Relaxed structures: P63/mmc V2AlC(0001) on Fm-3m SrO(100)

9 cells of V2AlC(0001) on 5 of SrO(100), with [1-100] along [001]; the film is strained by +3.2% and −0.7% in the plane and −0.8% along its normal. The learned potential PET-MAD placed the film on the substrate, for up to three pairs of terminations. DFT then relaxed up to 6 Å on each side of the interface, with the rest of the substrate held and the rest of the film rigid, and the same atoms of each slab alone.

The interface (18 Al, 18 C, 35 O, 35 Sr and 36 V atoms), relaxed in r2SCAN+rVV10:
142
Lattice="3.6408 3.6408 0 -10.9224 7.2816 0 0 0 43.2" pbc="T T F"
Sr 0 0 7.148
Sr -3.641 3.641 7.148
Sr 0 3.641 7.148
Sr -7.282 7.282 7.148
Sr -3.641 7.282 7.148
O -1.821 1.816 7.218
O -5.462 5.457 7.218
O -1.822 5.457 7.218
O -9.103 9.098 7.218
O -5.462 9.098 7.218
O -0.001 0.001 9.699
Sr -1.82 1.822 9.698
Sr 1.821 1.822 9.698
O -3.642 3.642 9.699
O -0.001 3.642 9.699
Sr -5.461 5.463 9.698
Sr -1.82 5.463 9.698
O -7.283 7.283 9.699
O -3.642 7.283 9.699
Sr -5.461 9.104 9.698
Sr 0 0 12.279
O -1.82 1.82 12.279
O 1.82 1.82 12.279
Sr -3.641 3.641 12.279
Sr 0 3.641 12.279
O -5.461 5.461 12.279
O -1.82 5.461 12.279
Sr -7.282 7.282 12.279
Sr -3.641 7.282 12.279
O -5.461 9.102 12.279
O 0 0 14.854
Sr -1.82 1.82 14.854
Sr 1.82 1.82 14.854
O -3.641 3.641 14.854
O 0 3.641 14.854
Sr -5.461 5.461 14.854
Sr -1.82 5.461 14.854
O -7.282 7.282 14.854
O -3.641 7.282 14.854
Sr -5.461 9.102 14.854
Sr 0 0 17.428
O -1.82 1.82 17.428
O 1.82 1.82 17.428
Sr -3.641 3.641 17.428
Sr 0 3.641 17.428
O -5.461 5.461 17.428
O -1.82 5.461 17.428
Sr -7.282 7.282 17.428
Sr -3.641 7.282 17.428
O -5.461 9.102 17.428
Sr -1.821 1.82 19.927
O -0.058 0.058 19.975
O -3.584 3.583 19.972
Sr -5.469 5.463 19.962
O -7.297 7.293 19.962
O -3.631 7.267 19.961
Sr -5.459 9.094 19.964
O 0.001 3.639 20.143
Sr -1.837 5.47 20.057
Sr -9.092 9.085 20.059
O -5.377 5.367 22.37
O -5.556 9.187 22.376
Sr -3.696 3.671 22.512
Sr -7.246 7.229 22.536
Sr -3.69 7.314 22.535
Sr -7.252 10.868 22.514
Sr -0.002 3.642 22.733
O -1.852 5.476 22.661
O -9.083 9.067 22.677
O -1.817 1.825 23.354
V -2.006 5.595 25.025
V -8.968 8.912 25.017
V -0.895 0.904 25.209
V -2.734 2.741 25.209
V -4.942 4.925 25.168
V -5.993 9.615 25.164
V 0.02 3.654 25.392
V -6.831 6.87 25.38
V -4.047 7.726 25.381
C -4.456 3.217 26.124
C -7.7 10.102 26.119
C -3.625 6.02 26.228
C -8.539 7.292 26.224
C 0.404 1.983 26.286
C -1.652 4.039 26.285
C 1.207 4.843 26.378
C -6.458 5.244 26.391
C -5.674 8.101 26.39
V -3.265 4.425 27.342
V -10.132 7.652 27.341
V -1.222 2.412 27.447
V 1.647 3.176 27.395
V -0.458 5.281 27.396
V -8.125 5.68 27.45
V -2.394 7.212 27.375
V -7.347 8.525 27.373
V -5.239 6.435 27.451
Al -0.843 0.771 29.552
Al -2.865 2.794 29.552
Al -0.034 3.603 29.552
Al -4.888 4.817 29.552
Al -2.056 5.626 29.552
Al -6.911 6.839 29.552
Al -4.079 7.648 29.552
Al -8.933 8.862 29.552
Al -6.102 9.671 29.552
V -1.235 2.401 31.69
V 1.596 3.21 31.69
V -3.258 4.424 31.69
V -0.426 5.233 31.69
V -8.112 5.638 31.69
V -5.281 6.447 31.69
V -2.449 7.256 31.69
V -10.135 7.66 31.69
V -7.303 8.469 31.69
C 0.386 2.001 32.806
C -4.469 3.215 32.806
C -1.637 4.024 32.806
C 1.195 4.833 32.806
C -6.491 5.237 32.806
C -3.66 6.046 32.806
C -8.514 7.26 32.806
C -5.682 8.069 32.806
C -7.705 10.092 32.806
V -0.825 0.789 33.914
V -2.848 2.812 33.914
V -0.016 3.621 33.914
V -4.871 4.835 33.914
V -2.039 5.644 33.914
V -6.893 6.857 33.914
V -4.061 7.666 33.914
V -8.916 8.88 33.914
V -6.084 9.689 33.914
Al -1.217 2.418 36.108
Al 1.615 3.227 36.108
Al -3.239 4.441 36.108
Al -0.408 5.25 36.108
Al -8.094 5.654 36.108
Al -5.262 6.463 36.108
Al -2.43 7.272 36.108
Al -10.116 7.677 36.108
Al -7.285 8.486 36.108

The strained slab of P63/mmc V2AlC(0001) alone (18 Al, 18 C and 36 V atoms), relaxed in r2SCAN+rVV10:
72
Lattice="3.6408 3.6408 0 -10.9224 7.2816 0 0 0 24" pbc="T T F"
V -0.823 0.786 6.558
V -2.846 2.809 6.558
V -0.014 3.618 6.558
V -4.869 4.832 6.558
V -2.037 5.641 6.558
V -6.891 6.854 6.558
V -4.06 7.663 6.558
V -8.914 8.877 6.558
V -6.082 9.686 6.558
C 0.383 1.993 7.579
C -4.472 3.206 7.579
C -1.64 4.015 7.579
C 1.192 4.824 7.579
C -6.494 5.229 7.579
C -3.663 6.038 7.579
C -8.517 7.252 7.579
C -5.685 8.061 7.579
C -7.708 10.083 7.579
V -1.239 2.394 8.717
V 1.593 3.203 8.717
V -3.261 4.417 8.717
V -0.43 5.226 8.717
V -8.116 5.63 8.717
V -5.284 6.439 8.717
V -2.452 7.249 8.717
V -10.139 7.653 8.717
V -7.307 8.462 8.717
Al -0.851 0.759 10.873
Al -2.874 2.782 10.873
Al -0.042 3.591 10.873
Al -4.896 4.804 10.873
Al -2.065 5.614 10.873
Al -6.919 6.827 10.873
Al -4.087 7.636 10.873
Al -8.942 8.85 10.873
Al -6.11 9.659 10.873
V -1.244 2.389 13.011
V 1.588 3.198 13.011
V -3.266 4.412 13.011
V -0.435 5.221 13.011
V -8.121 5.625 13.011
V -5.289 6.434 13.011
V -2.457 7.243 13.011
V -10.143 7.648 13.011
V -7.312 8.457 13.011
C 0.378 1.989 14.127
C -4.477 3.202 14.127
C -1.645 4.011 14.127
C 1.186 4.82 14.127
C -6.5 5.225 14.127
C -3.668 6.034 14.127
C -8.522 7.248 14.127
C -5.691 8.057 14.127
C -7.713 10.079 14.127
V -0.834 0.777 15.235
V -2.856 2.8 15.235
V -0.025 3.609 15.235
V -4.879 4.822 15.235
V -2.047 5.631 15.235
V -6.902 6.845 15.235
V -4.07 7.654 15.235
V -8.924 8.868 15.235
V -6.093 9.677 15.235
Al -1.225 2.406 17.429
Al 1.607 3.215 17.429
Al -3.248 4.428 17.429
Al -0.416 5.237 17.429
Al -8.102 5.642 17.429
Al -5.27 6.451 17.429
Al -2.439 7.26 17.429
Al -10.125 7.665 17.429
Al -7.293 8.474 17.429

The interface (18 Al, 18 C, 35 O, 35 Sr and 36 V atoms), relaxed in r2SCAN+rVV10:
142
Lattice="3.6408 3.6408 0 -10.9224 7.2816 0 0 0 43.2" pbc="T T F"
Sr 0 0 6.828
Sr -3.641 3.641 6.828
Sr 0 3.641 6.828
Sr -7.282 7.282 6.828
Sr -3.641 7.282 6.828
O -1.821 1.816 6.899
O -5.462 5.457 6.899
O -1.822 5.457 6.899
O -9.103 9.098 6.899
O -5.462 9.098 6.899
O -0.001 0.001 9.38
Sr -1.82 1.822 9.378
Sr 1.821 1.822 9.378
O -3.642 3.642 9.38
O -0.001 3.642 9.38
Sr -5.461 5.463 9.378
Sr -1.82 5.463 9.378
O -7.283 7.283 9.38
O -3.642 7.283 9.38
Sr -5.461 9.104 9.378
Sr 0 0 11.96
O -1.82 1.82 11.96
O 1.82 1.82 11.96
Sr -3.641 3.641 11.96
Sr 0 3.641 11.96
O -5.461 5.461 11.96
O -1.82 5.461 11.96
Sr -7.282 7.282 11.96
Sr -3.641 7.282 11.96
O -5.461 9.102 11.96
O 0 0 14.534
Sr -1.82 1.82 14.534
Sr 1.82 1.82 14.534
O -3.641 3.641 14.534
O 0 3.641 14.534
Sr -5.461 5.461 14.534
Sr -1.82 5.461 14.534
O -7.282 7.282 14.534
O -3.641 7.282 14.534
Sr -5.461 9.102 14.534
Sr 0 0 17.109
O -1.82 1.82 17.109
O 1.82 1.82 17.109
Sr -3.641 3.641 17.109
Sr 0 3.641 17.109
O -5.461 5.461 17.109
O -1.82 5.461 17.109
Sr -7.282 7.282 17.109
Sr -3.641 7.282 17.109
O -5.461 9.102 17.109
O 0.01 0.01 19.69
Sr -1.812 1.828 19.669
Sr 1.829 1.829 19.676
O 0.01 3.647 19.697
O -3.633 3.651 19.693
Sr -5.453 5.469 19.673
Sr -1.813 5.469 19.673
O -7.274 7.291 19.698
O -3.63 7.289 19.692
Sr -5.453 9.11 19.668
O -1.792 1.833 22.138
O -5.447 9.128 22.135
Sr 0.013 0.013 22.226
O 1.849 1.85 22.183
Sr -3.629 3.652 22.23
Sr 0.011 3.652 22.233
O -5.425 5.476 22.165
O -1.807 5.497 22.161
Sr -7.27 7.292 22.234
Sr -3.629 7.293 22.229
Al 2.109 2.173 25.515
Al -4.765 5.405 25.54
Al -1.943 6.218 25.548
Al -0.725 1.338 25.591
Al -2.795 3.37 25.639
Al -9.654 6.616 25.601
Al -3.971 8.194 25.632
Al 0.057 4.149 25.655
Al -6.836 7.399 25.658
V 0.902 0.968 27.723
V -1.136 2.971 27.736
V 1.709 3.785 27.729
V -5.973 4.198 27.725
V -3.151 5.014 27.726
V -0.329 5.81 27.736
V -8.016 6.209 27.737
V -5.176 7.018 27.735
V -7.203 9.053 27.731
C -2.339 1.768 28.841
C 0.498 2.584 28.84
C 3.335 3.398 28.839
C -4.353 3.8 28.839
C -1.529 4.602 28.84
C -6.382 5.816 28.84
C -3.544 6.633 28.839
C -8.402 7.841 28.84
C -5.577 8.646 28.841
V -0.709 1.376 29.949
V -2.732 3.397 29.947
V 0.099 4.206 29.947
V -1.921 6.23 29.95
V -9.608 6.634 29.948
V -6.778 7.442 29.947
V -3.946 8.252 29.948
V 2.124 2.185 29.95
V -4.753 5.422 29.95
Al 0.929 0.99 32.078
Al -1.094 3.013 32.078
Al 1.738 3.822 32.078
Al -5.948 4.226 32.078
Al -3.116 5.035 32.078
Al -0.285 5.845 32.078
Al -7.971 6.249 32.078
Al -5.139 7.058 32.078
Al -7.162 9.081 32.078
V -0.702 1.384 34.223
V 2.13 2.193 34.223
V -2.724 3.407 34.223
V 0.107 4.216 34.223
V -4.747 5.43 34.223
V -1.915 6.239 34.223
V -9.601 6.643 34.223
V -6.77 7.452 34.223
V -3.938 8.261 34.223
C -2.325 1.785 35.338
C 0.507 2.594 35.338
C 3.339 3.403 35.338
C -4.347 3.808 35.338
C -1.515 4.617 35.338
C -6.37 5.83 35.338
C -3.538 6.639 35.338
C -8.393 7.853 35.338
C -5.561 8.662 35.338
V 0.907 0.969 36.38
V -1.116 2.991 36.38
V 1.716 3.8 36.38
V -5.97 4.205 36.38
V -3.139 5.014 36.38
V -0.307 5.823 36.38
V -7.993 6.228 36.38
V -5.161 7.037 36.38
V -7.184 9.059 36.38

The strained slab of P63/mmc V2AlC(0001) alone (18 Al, 18 C and 36 V atoms), relaxed in r2SCAN+rVV10:
72
Lattice="3.6408 3.6408 0 -10.9224 7.2816 0 0 0 24" pbc="T T F"
Al -0.724 1.361 6.65
Al 2.107 2.17 6.65
Al -2.747 3.384 6.65
Al 0.085 4.193 6.65
Al -4.77 5.407 6.65
Al -1.938 6.215 6.65
Al -9.624 6.62 6.65
Al -6.792 7.429 6.65
Al -3.961 8.238 6.65
V 0.902 0.967 8.779
V -1.121 2.989 8.779
V 1.711 3.798 8.779
V -5.975 4.203 8.779
V -3.144 5.012 8.779
V -0.312 5.821 8.779
V -7.998 6.225 8.779
V -5.166 7.034 8.779
V -7.189 9.057 8.779
C -2.326 1.782 9.889
C 0.506 2.592 9.889
C 3.337 3.401 9.889
C -4.349 3.805 9.889
C -1.517 4.614 9.889
C -6.371 5.828 9.889
C -3.54 6.637 9.889
C -8.394 7.85 9.889
C -5.562 8.66 9.889
V -0.701 1.384 10.998
V 2.131 2.193 10.998
V -2.724 3.407 10.998
V 0.108 4.216 10.998
V -4.746 5.429 10.998
V -1.915 6.238 10.998
V -9.601 6.643 10.998
V -6.769 7.452 10.998
V -3.937 8.261 10.998
Al 0.936 0.998 13.126
Al -1.087 3.021 13.126
Al 1.745 3.83 13.126
Al -5.941 4.234 13.126
Al -3.109 5.043 13.126
Al -0.278 5.852 13.126
Al -7.964 6.257 13.126
Al -5.132 7.066 13.126
Al -7.155 9.089 13.126
V -0.695 1.392 15.272
V 2.137 2.201 15.272
V -2.717 3.415 15.272
V 0.114 4.224 15.272
V -4.74 5.438 15.272
V -1.908 6.247 15.272
V -9.594 6.651 15.272
V -6.763 7.46 15.272
V -3.931 8.269 15.272
C -2.317 1.793 16.387
C 0.514 2.602 16.387
C 3.346 3.411 16.387
C -4.34 3.815 16.387
C -1.508 4.625 16.387
C -6.363 5.838 16.387
C -3.531 6.647 16.387
C -8.385 7.861 16.387
C -5.554 8.67 16.387
V 0.914 0.977 17.429
V -1.109 2.999 17.429
V 1.723 3.808 17.429
V -5.963 4.213 17.429
V -3.132 5.022 17.429
V -0.3 5.831 17.429
V -7.986 6.236 17.429
V -5.154 7.045 17.429
V -7.177 9.067 17.429
